Relaxed surfaces of GaFe4S8 (F-43m)

Miller indices refer to the conventional cell with roughly a = 9.3 Å. A slab's termination, or an adsorbate's site, needn't be the most stable one. Unless it was free, the lattice is the bulk crystal's, which may come from another functional.

A (100) slab (12 Fe, 3 Ga and 24 S atoms), relaxed in PBEsol:
39
Lattice="6.5405 0 0 0 6.5405 0 0 0 25.9922" pbc="T T F"
S 1.975 0 7.2
S 4.566 0 7.2
S 1.823 3.27 7.199
S 4.717 3.27 7.199
Fe 3.27 1.72 7.79
Fe 3.27 4.821 7.79
Ga 0 0 8.288
Fe 1.773 3.27 9.38
Fe 4.767 3.27 9.38
S 0 1.834 9.639
S 0 4.707 9.639
S 3.27 1.734 9.839
S 3.27 4.807 9.839
S 1.401 3.27 11.696
S 5.139 3.27 11.696
S 1.625 0 11.864
S 4.916 0 11.864
Fe 0 1.439 11.955
Fe 0 5.102 11.955
Ga 3.27 3.27 12.996
Fe 1.439 0 14.037
Fe 5.102 0 14.037
S 0 1.625 14.128
S 0 4.916 14.128
S 3.27 1.401 14.296
S 3.27 5.139 14.296
S 1.734 3.27 16.153
S 4.807 3.27 16.153
S 1.834 0 16.353
S 4.707 0 16.353
Fe 3.27 1.773 16.612
Fe 3.27 4.767 16.612
Ga 0 0 17.704
Fe 1.72 3.27 18.202
Fe 4.821 3.27 18.202
S 3.27 1.823 18.793
S 0 1.975 18.792
S 0 4.566 18.792
S 3.27 4.717 18.793

A (210) slab (20 Fe, 5 Ga and 40 S atoms), relaxed in PBEsol:
65
Lattice="9.2497 0 0 -4.6249 10.3415 0 0 0 25.9047" pbc="T T F"
S 1.746 7.74 7.079
S 5.675 7.784 7.322
Fe 3.653 7.999 7.972
S -1.345 9.985 8.341
Ga 0.113 8.175 8.646
Fe -3.55 9.539 8.642
S 3.566 9.968 8.612
S 1.412 1.361 9.151
S -1.364 6.525 9.316
S 5.66 1.56 9.386
Fe 5.678 7.045 9.398
S 3.536 6.706 9.587
Fe 3.533 1.262 9.83
S 3.589 3.431 10.168
S -1.429 3.723 10.285
Fe 3.566 8.726 10.417
S -3.49 8.763 10.574
S 1.264 8.787 10.598
Ga -0.031 2.04 10.8
Fe 5.69 3.277 10.762
S 5.926 5.534 11.117
Fe 5.634 0.611 11.351
S 1.087 5.684 11.361
S 7.892 0.304 11.548
Fe -1.056 5.713 11.506
S 3.487 0.408 11.691
Fe 3.524 2.56 12.161
Fe 0.964 7.525 12.522
S -1.209 7.672 12.454
S 3.286 7.915 12.512
S 5.657 2.398 12.616
S 1.262 2.711 12.574
Ga 4.714 6.205 12.952
S 1.262 9.698 13.33
S -3.593 10.012 13.289
S 3.286 4.495 13.392
Fe 0.964 4.885 13.383
S -1.209 4.738 13.45
Fe 3.524 9.85 13.744
S 8.112 1.66 14.214
S 3.267 1.764 14.356
Fe -1.056 6.697 14.399
S 1.087 6.726 14.544
Fe 1.009 1.457 14.554
S 5.926 6.875 14.788
Ga 4.594 0.028 15.105
Fe -3.559 9.133 15.143
S 1.264 3.622 15.307
S 5.759 3.647 15.331
Fe 3.566 3.684 15.488
S -1.429 8.687 15.62
S 3.589 8.979 15.737
Fe 8.158 0.806 16.075
S 3.536 5.704 16.318
S 1.036 0.509 16.519
Fe 5.678 5.365 16.507
S -1.364 5.885 16.589
S 6.037 0.708 16.754
S 3.566 2.442 17.293
Fe 5.7 2.871 17.262
Ga 0.113 4.235 17.259
S 7.905 2.424 17.564
Fe 3.653 4.411 17.932
S 5.675 4.625 18.583
S 1.746 4.67 18.825
